Relaxed structures from a DFT study of one Sb atom on free-standing monolayer 1H-MoS2 with a 21.8° tilt boundary of pentagons and heptagons, with S-S bonds

They can include metastable forms and reference structures, such as a clean host or a free molecule. Learned potentials proposed many of the starting structures, and made any amorphous part.

A slab (Mo40S80Sb, net moment 1 μB), relaxed in r2SCAN+rVV10:
121
Lattice="16.932 0 0 0 20.971 0 0 0 17" pbc="T T F"
Sb 1.003 20.968 5.974
S 15.054 1.046 7.733
S 5.459 9.046 7.73
S 13.912 9.044 7.736
S 5.459 11.926 7.731
S 13.912 11.928 7.737
S 15.056 19.926 7.733
S 3.791 -0.001 7.8
S 12.165 0 7.815
S 6.665 1.049 7.754
S 1.177 1.729 7.8
S 4.236 3.056 7.754
S 12.644 3.057 7.786
S 7.285 4.025 7.816
S 15.707 4.023 7.785
S 1.794 5.021 7.76
S 10.256 5.019 7.819
S 4.818 6.072 7.795
S 13.256 6.071 7.811
S 7.921 7.183 7.829
S 16.374 7.181 7.802
S 2.359 8.21 7.751
S 10.821 8.21 7.78
S 8.4 10.486 7.846
S 16.857 10.486 7.822
S 2.359 12.761 7.753
S 10.82 12.763 7.782
S 7.921 13.788 7.831
S 16.374 13.791 7.803
S 4.818 14.898 7.798
S 13.255 14.901 7.813
S 1.794 15.949 7.763
S 10.256 15.953 7.821
S 7.284 16.945 7.817
S 15.707 16.949 7.788
S 4.236 17.914 7.756
S 12.644 17.915 7.788
S 1.178 19.239 7.802
S 6.663 19.919 7.755
S 9.695 1.78 7.883
S 9.693 19.192 7.885
Mo 16.323 2.298 9.349
Mo 2.43 3.289 9.305
Mo 0.016 5.402 9.325
Mo 2.972 6.404 9.324
Mo 6.082 7.396 9.35
Mo 14.549 7.392 9.345
Mo 0.599 8.668 9.33
Mo 3.75 9.323 9.335
Mo 6.487 10.485 9.35
Mo 14.957 10.486 9.343
Mo 3.75 11.647 9.336
Mo 0.599 12.303 9.331
Mo 14.548 13.579 9.347
Mo 2.972 14.567 9.326
Mo 0.015 15.569 9.327
Mo 2.43 17.681 9.308
Mo 2.039 -0.001 9.356
Mo 10.433 0.002 9.401
Mo 4.83 1.42 9.381
Mo 13.26 1.415 9.389
Mo 7.903 2.309 9.39
Mo 10.876 3.294 9.387
Mo 5.435 4.375 9.352
Mo 13.887 4.372 9.36
Mo 8.483 5.42 9.373
Mo 11.435 6.418 9.367
Mo 9.067 8.673 9.361
Mo 12.211 9.33 9.358
Mo 12.211 11.642 9.358
Mo 9.067 12.298 9.362
Mo 6.081 13.575 9.352
Mo 11.435 14.554 9.369
Mo 8.483 15.551 9.375
Mo 5.435 16.595 9.355
Mo 13.887 16.6 9.362
Mo 10.876 17.678 9.388
Mo 7.902 18.66 9.392
Mo 16.323 18.675 9.351
Mo 4.83 19.551 9.382
Mo 13.26 19.557 9.39
S 1.231 1.786 10.811
S 16.871 10.485 10.845
S 1.232 19.185 10.813
S 9.694 1.793 10.906
S 4.177 3.08 10.937
S 7.258 4.043 10.932
S 15.735 4.033 10.903
S 1.797 5.005 10.873
S 10.256 5.035 10.934
S 4.792 6.079 10.887
S 13.273 6.081 10.904
S 7.907 7.196 10.894
S 16.39 7.176 10.862
S 2.356 8.199 10.906
S 10.822 8.218 10.945
S 8.389 10.485 10.871
S 2.356 12.771 10.908
S 10.823 12.752 10.946
S 7.907 13.775 10.896
S 16.39 13.795 10.864
S 4.791 14.891 10.89
S 13.273 14.891 10.905
S 10.256 15.936 10.936
S 1.796 15.965 10.875
S 7.257 16.927 10.935
S 15.735 16.939 10.905
S 4.177 17.89 10.939
S 9.693 19.18 10.906
S 3.74 0.001 10.971
S 12.179 0.001 10.977
S 6.646 1.052 11.024
S 15.097 1.05 11.013
S 12.664 3.078 10.975
S 5.441 9.048 10.96
S 13.929 9.044 10.961
S 5.441 11.922 10.961
S 13.929 11.927 10.961
S 12.664 17.895 10.976
S 6.646 19.918 11.026
S 15.098 19.924 11.014

A slab (Mo40S80Sb, net moment 3 μB), relaxed in r2SCAN+rVV10:
121
Lattice="16.932 0 0 0 20.971 0 0 0 17" pbc="T T F"
S 15.119 1.044 5.734
S 6.654 1.043 5.758
S 4.218 3.061 5.796
S 12.673 3.061 5.786
S 7.284 4.021 5.829
S 15.76 4.031 5.82
S 1.818 5.024 5.822
S 10.27 5.008 5.828
S 4.825 6.071 5.835
S 13.286 6.066 5.835
S 16.403 7.185 5.845
S 2.377 8.21 5.796
S 10.841 8.197 5.803
S 5.472 9.043 5.766
S 13.936 9.039 5.764
S 5.469 11.925 5.768
S 13.933 11.922 5.766
S 2.373 12.761 5.8
S 10.837 12.763 5.804
S 4.817 14.897 5.84
S 13.281 14.895 5.84
S 1.809 15.951 5.833
S 10.267 15.955 5.83
S 7.277 16.942 5.832
S 15.748 16.939 5.835
S 4.207 17.906 5.801
S 12.675 17.901 5.803
S 6.649 19.915 5.759
S 15.118 19.914 5.764
S 3.738 20.966 5.818
S 12.203 20.952 5.811
S 1.268 1.777 5.871
S 9.709 1.771 5.88
S 7.933 7.179 5.851
S 8.413 10.482 5.869
S 16.88 10.484 5.867
S 7.928 13.787 5.852
S 16.397 13.784 5.852
S 1.239 19.191 5.892
S 9.703 19.194 5.884
Mo 1.992 0.007 7.397
Mo 4.83 1.415 7.392
Mo 13.289 1.412 7.374
Mo 7.913 2.297 7.391
Mo 16.402 2.305 7.371
Mo 2.434 3.294 7.386
Mo 10.891 3.279 7.387
Mo 5.448 4.37 7.386
Mo 13.916 4.363 7.378
Mo 0.044 5.419 7.378
Mo 8.496 5.408 7.386
Mo 2.995 6.415 7.381
Mo 11.455 6.397 7.382
Mo 6.101 7.393 7.381
Mo 14.569 7.387 7.378
Mo 0.623 8.671 7.378
Mo 9.083 8.666 7.381
Mo 3.765 9.328 7.378
Mo 12.233 9.317 7.378
Mo 6.506 10.483 7.38
Mo 14.972 10.48 7.378
Mo 3.762 11.64 7.38
Mo 12.23 11.64 7.379
Mo 0.618 12.297 7.381
Mo 9.078 12.297 7.382
Mo 6.097 13.574 7.384
Mo 14.563 13.572 7.382
Mo 2.987 14.554 7.386
Mo 11.449 14.562 7.385
Mo 0.034 15.551 7.388
Mo 8.492 15.557 7.387
Mo 5.441 16.597 7.391
Mo 13.908 16.591 7.39
Mo 2.428 17.679 7.396
Mo 10.887 17.683 7.392
Mo 16.38 18.649 7.407
Mo 7.908 18.662 7.394
Mo 13.294 19.544 7.398
Mo 4.826 19.55 7.396
Mo 10.463 20.969 7.397
S 15.148 0.976 8.89
S 1.256 1.795 8.901
S 9.708 1.777 8.904
S 7.283 4.027 8.946
S 15.759 4.023 8.928
S 1.816 5.03 8.94
S 10.271 5.014 8.943
S 4.823 6.075 8.93
S 13.29 6.067 8.924
S 7.932 7.184 8.914
S 16.403 7.187 8.909
S 8.412 10.482 8.893
S 16.879 10.482 8.89
S 7.928 13.781 8.916
S 16.395 13.776 8.915
S 4.817 14.891 8.934
S 13.28 14.887 8.931
S 1.809 15.941 8.947
S 10.267 15.948 8.945
S 7.278 16.936 8.95
S 1.246 19.186 8.911
S 9.704 19.189 8.905
S 3.74 0 8.974
S 6.655 1.045 9.026
S 4.217 3.068 8.98
S 12.687 3.058 8.97
S 2.376 8.213 8.961
S 10.842 8.2 8.958
S 5.47 9.044 8.993
S 13.937 9.039 8.991
S 5.468 11.922 8.994
S 13.932 11.917 8.993
S 2.372 12.754 8.964
S 10.838 12.758 8.959
S 15.745 16.916 8.956
S 4.211 17.901 8.988
S 12.669 17.893 8.984
S 6.652 19.916 9.03
S 12.211 20.966 8.972
S 15.112 19.816 9.077
Sb 14.994 1.739 11.266

A slab (Mo40S80Sb, net moment 1 μB), relaxed in r2SCAN+rVV10:
121
Lattice="16.932 0 0 0 20.971 0 0 0 17" pbc="T T F"
S 2.379 8.214 5.913
S 10.818 8.194 5.934
S 5.474 9.046 5.893
S 13.914 9.053 5.876
S 13.909 11.949 5.901
S 5.466 11.95 5.909
S 2.368 12.794 5.947
S 6.628 1.037 6.006
S 15.106 1.095 5.985
S 4.207 3.045 6.007
S 12.655 3.034 6.021
S 7.279 3.998 6.027
S 15.735 4.087 5.983
S 1.828 5.02 5.979
S 10.252 4.99 6.007
S 4.829 6.058 5.989
S 13.257 6.068 5.978
S 7.926 7.169 5.999
S 16.394 7.22 5.959
S 8.405 10.496 6.007
S 16.865 10.504 5.98
S 10.816 12.796 5.962
S 7.915 13.816 6.028
S 16.379 13.793 6.011
S 4.808 14.934 6.037
S 13.261 14.934 6.05
S 6.614 19.914 6.025
S 9.707 1.738 6.133
S 1.25 1.772 6.119
S 1.803 15.985 6.059
S 10.248 15.986 6.05
S 7.257 16.973 6.068
S 15.732 16.971 6.141
S 4.168 17.928 6.071
S 12.672 17.94 6.125
S 12.222 20.917 6.138
S 3.693 20.956 6.095
S 1.166 19.183 6.24
S 9.689 19.223 6.162
S 15.115 19.964 6.254
Mo 0.044 5.481 7.512
Mo 2.993 6.436 7.521
Mo 11.434 6.413 7.533
Mo 6.094 7.403 7.522
Mo 14.555 7.412 7.496
Mo 0.617 8.698 7.489
Mo 9.068 8.676 7.518
Mo 3.757 9.338 7.494
Mo 12.214 9.325 7.496
Mo 6.495 10.491 7.512
Mo 14.954 10.489 7.494
Mo 3.752 11.646 7.509
Mo 12.209 11.646 7.514
Mo 0.608 12.288 7.515
Mo 9.061 12.301 7.536
Mo 14.544 13.565 7.549
Mo 4.803 1.427 7.639
Mo 7.903 2.302 7.622
Mo 16.403 2.434 7.582
Mo 2.432 3.323 7.591
Mo 10.874 3.295 7.604
Mo 5.44 4.378 7.573
Mo 13.902 4.408 7.556
Mo 8.483 5.416 7.56
Mo 6.084 13.579 7.553
Mo 2.982 14.552 7.576
Mo 11.425 14.559 7.581
Mo 0.035 15.498 7.596
Mo 8.47 15.559 7.597
Mo 5.425 16.604 7.626
Mo 1.97 0.008 7.695
Mo 10.462 0.003 7.696
Mo 13.269 1.423 7.656
Mo 13.885 16.564 7.668
Mo 2.407 17.673 7.681
Mo 10.849 17.677 7.654
Mo 7.887 18.671 7.657
Mo 4.798 19.558 7.672
Mo 16.356 18.58 7.83
Mo 13.282 19.531 7.778
S 15.185 1.175 9.006
S 16.393 7.245 9.031
S 8.392 10.482 9.034
S 16.859 10.48 9.011
S 1.231 1.864 9.141
S 7.27 4.058 9.142
S 15.762 4.176 9.098
S 1.804 5.093 9.099
S 10.258 5.056 9.124
S 4.812 6.109 9.084
S 13.273 6.122 9.072
S 7.917 7.209 9.065
S 2.366 8.245 9.082
S 10.828 8.229 9.093
S 5.453 9.056 9.121
S 13.918 9.054 9.107
S 5.449 11.909 9.136
S 13.911 11.894 9.131
S 2.361 12.72 9.112
S 10.818 12.727 9.12
S 16.385 13.707 9.085
S 7.909 13.759 9.094
S 13.249 14.824 9.146
S 4.809 14.864 9.132
S 9.694 1.818 9.154
S 4.204 3.113 9.194
S 12.669 3.128 9.184
S 1.803 15.885 9.177
S 10.233 15.909 9.168
S 15.759 16.727 9.226
S 7.261 16.92 9.185
S 1.255 19.184 9.244
S 9.678 19.185 9.182
S 3.73 0.027 9.252
S 12.206 0.036 9.301
S 6.639 1.068 9.266
S 12.589 17.819 9.276
S 4.206 17.885 9.254
S 6.636 19.932 9.289
S 14.972 19.353 9.731
Sb 15.714 0.229 11.124
